Relaxed surfaces of Zr2TeBr2 (P63/mmc)

Miller indices refer to the conventional cell with roughly a = 3.7 Å, c = 21.7 Å. A slab's termination, or an adsorbate's site, needn't be the most stable one. Unless it was free, the lattice is the bulk crystal's, which may come from another functional.

A (0001) slab (4 Br, 2 Te and 4 Zr atoms), relaxed in r2SCAN+D4:
10
Lattice="3.6763 0 0 -1.8381 3.1837 0 0 0 33.2791" pbc="T T F"
Br 1.838 1.061 7.5
Zr 0 2.122 9.302
Te 1.838 1.061 11.242
Zr 0 2.122 13.182
Br 1.838 1.061 14.985
Br 0 2.122 18.294
Zr 1.838 1.061 20.097
Te 0 2.122 22.037
Zr 1.838 1.061 23.977
Br 0 2.122 25.779
